Relaxed structures: P4/nmm ZrSiSe(001) on Pmmn Cu3Al(001)

8 cells of ZrSiSe(001) on 5 of Cu3Al(001), with [110] along [010]; the film is strained by +2.2% and −0.2% in the plane and −1.2% along its normal. The learned potential PET-MAD placed the film on the substrate, for up to three pairs of terminations. DFT then relaxed up to 6 Å on each side of the interface, with the rest of the substrate held and the rest of the film rigid, and the same atoms of each slab alone.

The interface (30 Al, 90 Cu, 32 Se, 32 Si and 32 Zr atoms), relaxed in r2SCAN+rVV10:
216
Lattice="0 5.0961 0 -20.8757 0 0 0 0 43.2" pbc="T T F"
Cu -18.79 1.264 7.366
Cu -14.615 1.264 7.366
Cu -10.44 1.264 7.366
Cu -6.265 1.264 7.366
Cu -2.089 1.264 7.366
Cu -18.79 3.83 7.365
Cu -14.615 3.83 7.365
Cu -10.44 3.83 7.365
Cu -6.265 3.83 7.365
Cu -2.09 3.83 7.365
Al -16.701 2.549 7.887
Al -12.526 2.549 7.887
Al -8.351 2.549 7.887
Al -4.176 2.549 7.887
Al -0.001 2.549 7.887
Cu -16.701 5.094 7.967
Cu -12.526 5.094 7.967
Cu -8.35 5.094 7.967
Cu -4.175 5.094 7.967
Cu 0 5.094 7.967
Al -18.786 0 9.508
Al -14.611 0 9.508
Al -10.436 0 9.508
Al -6.261 0 9.508
Al -2.086 0 9.508
Cu -18.788 2.547 9.523
Cu -14.613 2.547 9.523
Cu -10.438 2.547 9.523
Cu -6.263 2.547 9.523
Cu -2.088 2.547 9.523
Cu -16.701 1.281 10.214
Cu -12.525 1.281 10.214
Cu -8.35 1.281 10.214
Cu -4.175 1.281 10.214
Cu 0 1.281 10.214
Cu -16.701 3.815 10.214
Cu -12.526 3.815 10.214
Cu -8.351 3.815 10.214
Cu -4.176 3.815 10.214
Cu -0.001 3.815 10.214
Cu -18.788 1.276 11.694
Cu -14.613 1.276 11.694
Cu -10.438 1.276 11.694
Cu -6.263 1.276 11.694
Cu -2.088 1.276 11.694
Cu -18.788 3.819 11.692
Cu -14.613 3.819 11.692
Cu -10.438 3.819 11.692
Cu -6.263 3.819 11.692
Cu -2.088 3.819 11.692
Cu -16.701 0 12.423
Cu -12.525 0 12.423
Cu -8.35 0 12.423
Cu -4.175 0 12.423
Cu 0 0 12.423
Al -16.701 2.548 12.435
Al -12.525 2.548 12.435
Al -8.35 2.548 12.435
Al -4.175 2.548 12.435
Al 0 2.548 12.435
Al -18.788 0 13.889
Al -14.613 0 13.889
Al -10.438 0 13.889
Al -6.263 0 13.889
Al -2.088 0 13.889
Cu -18.788 2.548 13.901
Cu -14.613 2.548 13.901
Cu -10.438 2.548 13.901
Cu -6.263 2.548 13.901
Cu -2.088 2.548 13.901
Cu -20.867 1.268 14.673
Cu -16.706 1.271 14.689
Cu -12.526 1.273 14.674
Cu -8.345 1.272 14.689
Cu -4.184 1.268 14.674
Cu -20.867 3.829 14.672
Cu -16.705 3.825 14.689
Cu -12.526 3.823 14.675
Cu -8.345 3.825 14.689
Cu -4.184 3.829 14.673
Cu -18.794 1.278 16.121
Cu -14.619 1.286 16.108
Cu -10.433 1.286 16.108
Cu -6.257 1.278 16.122
Cu -2.088 1.276 16.09
Cu -18.794 3.822 16.121
Cu -14.618 3.814 16.11
Cu -10.434 3.814 16.109
Cu -6.257 3.821 16.122
Cu -2.088 3.823 16.09
Cu -16.724 0.001 16.918
Cu -12.527 0.002 16.856
Cu -8.329 0.001 16.916
Cu -4.139 0.001 16.898
Cu -0.035 0.001 16.896
Al -16.681 2.549 16.932
Al -12.525 2.549 16.904
Al -8.372 2.549 16.932
Al -4.171 2.549 16.881
Al -0.005 2.549 16.88
Al -18.805 0.004 18.348
Al -14.63 0.005 18.285
Al -10.425 0.005 18.284
Al -6.246 0.003 18.346
Cu -2.09 2.552 18.316
Al -2.087 0.003 18.399
Cu -18.71 2.552 18.367
Cu -14.593 2.553 18.42
Cu -10.459 2.552 18.424
Cu -6.342 2.552 18.37
Cu -20.857 1.267 19.077
Cu -12.528 1.284 19.051
Cu -4.195 1.267 19.082
Cu -20.857 3.835 19.075
Cu -12.528 3.82 19.051
Cu -4.195 3.835 19.079
Cu -16.696 1.279 19.191
Cu -8.356 1.278 19.185
Cu -16.695 3.824 19.192
Cu -8.358 3.823 19.188
Se -17.77 0.01 21.135
Se -7.316 0.01 21.136
Se -20.35 2.558 21.107
Se -15.179 2.559 21.067
Se -9.908 2.559 21.068
Se -4.739 2.558 21.104
Se -12.545 0.01 21.164
Se -2.107 0.011 21.173
Zr -20.393 0.01 22.188
Zr -15.179 0.011 22.203
Zr -9.91 0.011 22.203
Zr -4.694 0.01 22.189
Zr -17.738 2.559 22.196
Zr -12.543 2.558 22.167
Zr -7.35 2.559 22.196
Zr -2.107 2.559 22.211
Si -19.067 1.284 24.302
Si -16.458 1.284 24.308
Si -13.853 1.289 24.298
Si -11.235 1.289 24.298
Si -8.63 1.284 24.308
Si -6.021 1.284 24.303
Si -3.41 1.287 24.308
Si -0.802 1.287 24.307
Si -19.067 3.833 24.302
Si -16.458 3.834 24.308
Si -13.853 3.829 24.298
Si -11.236 3.829 24.298
Si -8.63 3.834 24.308
Si -6.021 3.833 24.303
Si -3.41 3.831 24.308
Si -0.802 3.831 24.307
Zr -17.763 0.011 26.455
Zr -12.544 0.011 26.455
Zr -7.325 0.011 26.455
Zr -2.106 0.011 26.455
Zr -20.372 2.559 26.455
Zr -15.153 2.559 26.455
Zr -9.935 2.559 26.455
Zr -4.716 2.559 26.455
Se -20.373 0.011 27.465
Se -15.154 0.011 27.465
Se -9.935 0.011 27.465
Se -4.716 0.011 27.465
Se -17.764 2.559 27.465
Se -12.545 2.559 27.465
Se -7.326 2.559 27.465
Se -2.107 2.559 27.465
Se -17.761 0.011 29.586
Se -12.542 0.011 29.586
Se -7.323 0.011 29.586
Se -2.104 0.011 29.586
Se -20.37 2.559 29.586
Se -15.151 2.559 29.586
Se -9.932 2.559 29.586
Se -4.714 2.559 29.586
Zr -20.37 0.01 30.595
Zr -15.151 0.01 30.595
Zr -9.932 0.01 30.595
Zr -4.713 0.01 30.595
Zr -17.76 2.558 30.595
Zr -12.541 2.558 30.595
Zr -7.323 2.558 30.595
Zr -2.104 2.558 30.595
Si -19.067 1.285 32.741
Si -16.455 1.284 32.742
Si -13.848 1.285 32.741
Si -11.236 1.284 32.742
Si -8.629 1.285 32.741
Si -6.017 1.284 32.742
Si -3.41 1.285 32.741
Si -0.798 1.284 32.742
Si -19.064 3.832 32.742
Si -16.457 3.833 32.741
Si -13.845 3.832 32.742
Si -11.239 3.833 32.741
Si -8.626 3.832 32.742
Si -6.02 3.833 32.741
Si -3.407 3.832 32.742
Si -0.801 3.833 32.741
Zr -17.761 0.011 34.88
Zr -12.542 0.011 34.88
Zr -7.323 0.011 34.88
Zr -2.104 0.011 34.88
Zr -20.37 2.559 34.88
Zr -15.151 2.559 34.88
Zr -9.932 2.559 34.88
Zr -4.713 2.559 34.88
Se -20.371 0.012 35.99
Se -15.152 0.012 35.99
Se -9.933 0.012 35.99
Se -4.714 0.012 35.99
Se -17.761 2.56 35.99
Se -12.542 2.56 35.99
Se -7.323 2.56 35.99
Se -2.104 2.56 35.99

The strained slab of P4/nmm ZrSiSe(001) alone (32 Se, 32 Si and 32 Zr atoms), relaxed in r2SCAN+rVV10:
96
Lattice="0 5.0961 0 -20.8757 0 0 0 0 28" pbc="T T F"
Se -17.765 0.016 6.533
Se -12.546 0.017 6.533
Se -7.328 0.017 6.532
Se -2.109 0.017 6.532
Se -20.375 2.564 6.532
Se -15.156 2.564 6.534
Se -9.938 2.564 6.532
Se -4.718 2.564 6.532
Zr -20.374 0.017 7.646
Zr -15.155 0.017 7.646
Zr -9.936 0.017 7.646
Zr -4.717 0.017 7.645
Zr -17.765 2.564 7.646
Zr -12.544 2.565 7.645
Zr -7.326 2.565 7.645
Zr -2.108 2.565 7.646
Si -19.069 1.288 9.785
Si -16.459 1.29 9.787
Si -13.849 1.289 9.786
Si -11.24 1.29 9.787
Si -8.63 1.289 9.786
Si -6.021 1.29 9.787
Si -3.411 1.289 9.786
Si -0.803 1.29 9.787
Si -19.069 3.838 9.787
Si -16.459 3.837 9.786
Si -13.849 3.838 9.787
Si -11.24 3.837 9.785
Si -8.63 3.838 9.787
Si -6.021 3.837 9.785
Si -3.412 3.838 9.787
Si -0.802 3.837 9.785
Zr -17.763 0.015 11.933
Zr -12.544 0.015 11.933
Zr -7.325 0.015 11.933
Zr -2.106 0.015 11.933
Zr -20.372 2.563 11.933
Zr -15.153 2.563 11.933
Zr -9.935 2.563 11.933
Zr -4.716 2.563 11.933
Se -20.373 0.015 12.944
Se -15.154 0.015 12.944
Se -9.935 0.015 12.944
Se -4.716 0.015 12.944
Se -17.764 2.563 12.944
Se -12.545 2.563 12.944
Se -7.326 2.563 12.944
Se -2.107 2.563 12.944
Se -17.761 0.015 15.064
Se -12.542 0.015 15.064
Se -7.323 0.015 15.064
Se -2.104 0.015 15.064
Se -20.37 2.563 15.064
Se -15.151 2.563 15.064
Se -9.932 2.563 15.064
Se -4.713 2.563 15.064
Zr -20.37 0.014 16.073
Zr -15.151 0.014 16.073
Zr -9.932 0.014 16.073
Zr -4.713 0.014 16.073
Zr -17.76 2.562 16.073
Zr -12.541 2.562 16.073
Zr -7.322 2.562 16.073
Zr -2.103 2.562 16.073
Si -19.067 1.289 18.219
Si -16.455 1.288 18.22
Si -13.848 1.289 18.219
Si -11.236 1.288 18.22
Si -8.629 1.289 18.219
Si -6.017 1.288 18.22
Si -3.41 1.289 18.219
Si -0.798 1.288 18.22
Si -19.064 3.836 18.22
Si -16.457 3.837 18.219
Si -13.845 3.836 18.22
Si -11.238 3.837 18.219
Si -8.626 3.836 18.22
Si -6.02 3.837 18.219
Si -3.407 3.836 18.22
Si -0.801 3.837 18.219
Zr -17.761 0.015 20.358
Zr -12.541 0.015 20.358
Zr -7.323 0.015 20.358
Zr -2.104 0.015 20.358
Zr -20.37 2.563 20.358
Zr -15.151 2.563 20.358
Zr -9.932 2.563 20.358
Zr -4.713 2.563 20.358
Se -20.371 0.016 21.468
Se -15.152 0.016 21.468
Se -9.933 0.016 21.468
Se -4.714 0.016 21.468
Se -17.761 2.564 21.468
Se -12.542 2.564 21.468
Se -7.323 2.564 21.468
Se -2.104 2.564 21.468

The interface (30 Al, 90 Cu, 32 Se, 32 Si and 32 Zr atoms), relaxed in r2SCAN+rVV10:
216
Lattice="0 5.0961 0 -20.8757 0 0 0 0 43.2" pbc="T T F"
Al -18.788 5.094 7.33
Al -14.613 5.094 7.33
Al -10.438 5.094 7.33
Al -6.263 5.094 7.33
Al -2.088 5.094 7.33
Cu -18.787 2.546 7.376
Cu -14.612 2.546 7.376
Cu -10.436 2.546 7.376
Cu -6.261 2.546 7.376
Cu -2.086 2.546 7.376
Cu -16.7 1.275 7.976
Cu -12.525 1.275 7.976
Cu -8.35 1.275 7.976
Cu -4.175 1.275 7.976
Cu 0 1.275 7.976
Cu -16.7 3.814 7.976
Cu -12.524 3.814 7.976
Cu -8.349 3.814 7.976
Cu -4.174 3.814 7.976
Cu 0.001 3.814 7.976
Cu -18.789 1.273 9.522
Cu -14.614 1.273 9.522
Cu -10.439 1.273 9.522
Cu -6.264 1.273 9.522
Cu -2.089 1.273 9.522
Cu -18.788 3.821 9.522
Cu -14.613 3.821 9.522
Cu -10.438 3.821 9.522
Cu -6.262 3.821 9.522
Cu -2.087 3.821 9.522
Al -16.701 2.548 10.231
Al -12.526 2.548 10.231
Al -8.351 2.548 10.231
Al -4.176 2.548 10.231
Al -0.001 2.548 10.231
Cu -16.701 5.095 10.208
Cu -12.526 5.095 10.208
Cu -8.351 5.095 10.208
Cu -4.176 5.095 10.208
Cu 0 5.095 10.208
Al -18.788 0 11.716
Al -14.613 0 11.716
Al -10.438 0 11.716
Al -6.263 0 11.716
Al -2.088 0 11.716
Cu -18.788 2.546 11.713
Cu -14.613 2.546 11.713
Cu -10.438 2.546 11.713
Cu -6.263 2.546 11.713
Cu -2.087 2.546 11.713
Cu -16.701 1.27 12.447
Cu -12.525 1.27 12.447
Cu -8.35 1.27 12.447
Cu -4.175 1.27 12.447
Cu 0 1.27 12.447
Cu -16.701 3.826 12.447
Cu -12.525 3.826 12.447
Cu -8.35 3.826 12.447
Cu -4.175 3.826 12.447
Cu 0 3.826 12.447
Cu -18.788 1.278 13.897
Cu -14.613 1.278 13.897
Cu -10.438 1.278 13.897
Cu -6.263 1.278 13.897
Cu -2.088 1.278 13.897
Cu -18.788 3.818 13.897
Cu -14.613 3.818 13.897
Cu -10.438 3.818 13.897
Cu -6.263 3.818 13.897
Cu -2.088 3.818 13.897
Cu -16.699 0.001 14.661
Cu -12.526 0.002 14.659
Cu -8.352 0 14.661
Al -16.7 2.547 14.693
Al -12.526 2.543 14.693
Al -8.351 2.547 14.693
Al -4.175 2.551 14.693
Al -0.001 2.551 14.693
Cu -4.173 5.095 14.659
Cu -0.003 5.095 14.659
Al -14.606 0.018 16.108
Al -10.445 0.018 16.107
Cu -18.791 2.545 16.143
Cu -6.26 2.544 16.144
Cu -2.088 2.537 16.15
Cu -14.606 2.558 16.146
Cu -10.446 2.557 16.145
Al -18.791 5.09 16.097
Al -6.26 5.089 16.097
Al -2.088 5.076 16.117
Cu -16.724 1.253 16.932
Cu -12.525 1.258 16.942
Cu -8.328 1.253 16.932
Cu -4.142 1.255 16.904
Cu -0.036 1.255 16.904
Cu -20.86 3.841 16.935
Cu -16.661 3.84 16.917
Cu -12.527 3.844 16.9
Cu -8.39 3.84 16.918
Cu -4.192 3.841 16.936
Cu -18.823 1.26 18.328
Cu -6.232 1.259 18.329
Cu -18.714 3.822 18.331
Cu -6.339 3.821 18.333
Cu -14.661 1.296 18.353
Cu -10.388 1.295 18.352
Cu -2.089 1.25 18.425
Cu -14.603 3.849 18.377
Cu -10.45 3.849 18.372
Cu -2.087 3.795 18.361
Al -12.525 2.559 19.042
Cu -20.84 0.027 19.147
Cu -4.212 0.027 19.143
Al -20.85 2.547 19.052
Al -16.71 2.547 19.087
Al -8.344 2.547 19.089
Al -4.203 2.547 19.051
Cu -12.524 5.068 19.123
Cu -16.707 5.081 19.239
Cu -8.348 5.083 19.246
Se -17.729 1.27 21.216
Se -7.288 1.271 21.214
Se -2.07 1.269 21.209
Se -20.329 3.847 21.241
Se -15.135 3.839 21.197
Se -9.881 3.839 21.196
Se -4.687 3.848 21.242
Se -12.508 1.256 21.254
Zr -20.363 1.281 22.31
Zr -15.139 1.279 22.322
Zr -9.877 1.279 22.322
Zr -4.655 1.282 22.31
Zr -17.699 3.833 22.316
Zr -12.509 3.825 22.306
Zr -7.317 3.833 22.317
Zr -2.07 3.827 22.328
Si -19.031 0.008 24.419
Si -16.421 0.008 24.427
Si -13.818 0.005 24.419
Si -11.199 0.005 24.419
Si -8.595 0.008 24.427
Si -5.986 0.009 24.419
Si -3.371 0.007 24.426
Si -0.77 0.006 24.426
Si -19.031 2.555 24.421
Si -16.422 2.554 24.427
Si -13.816 2.555 24.421
Si -11.2 2.555 24.42
Si -8.594 2.554 24.427
Si -5.986 2.555 24.421
Si -3.373 2.556 24.426
Si -0.767 2.556 24.427
Zr -17.727 1.281 26.575
Zr -12.508 1.281 26.575
Zr -7.289 1.281 26.575
Zr -2.07 1.281 26.575
Zr -20.337 3.829 26.575
Zr -15.118 3.829 26.575
Zr -9.899 3.829 26.575
Zr -4.68 3.829 26.575
Se -20.337 1.281 27.586
Se -15.118 1.281 27.586
Se -9.899 1.281 27.586
Se -4.68 1.281 27.586
Se -17.728 3.829 27.586
Se -12.509 3.829 27.586
Se -7.29 3.829 27.586
Se -2.071 3.829 27.586
Se -17.725 1.281 29.706
Se -12.506 1.281 29.706
Se -7.287 1.281 29.706
Se -2.068 1.281 29.706
Se -20.334 3.829 29.706
Se -15.116 3.829 29.706
Se -9.897 3.829 29.706
Se -4.678 3.829 29.706
Zr -20.334 1.28 30.715
Zr -15.115 1.28 30.715
Zr -9.896 1.28 30.715
Zr -4.677 1.28 30.715
Zr -17.725 3.828 30.715
Zr -12.506 3.828 30.715
Zr -7.287 3.828 30.715
Zr -2.068 3.828 30.715
Si -19.028 0.006 32.862
Si -16.422 0.007 32.861
Si -13.809 0.006 32.862
Si -11.203 0.007 32.861
Si -8.591 0.006 32.862
Si -5.984 0.007 32.861
Si -3.372 0.006 32.862
Si -0.765 0.007 32.861
Si -19.031 2.555 32.861
Si -16.419 2.554 32.862
Si -13.812 2.555 32.861
Si -11.2 2.554 32.862
Si -8.593 2.555 32.861
Si -5.981 2.554 32.862
Si -3.374 2.555 32.861
Si -0.762 2.554 32.862
Zr -17.725 1.281 35.001
Zr -12.506 1.281 35.001
Zr -7.287 1.281 35.001
Zr -2.068 1.281 35.001
Zr -20.334 3.83 35.001
Zr -15.115 3.83 35.001
Zr -9.896 3.83 35.001
Zr -4.677 3.83 35.001
Se -20.335 1.282 36.11
Se -15.116 1.282 36.11
Se -9.897 1.282 36.11
Se -4.678 1.282 36.11
Se -17.725 3.83 36.11
Se -12.507 3.83 36.11
Se -7.288 3.83 36.11
Se -2.069 3.83 36.11
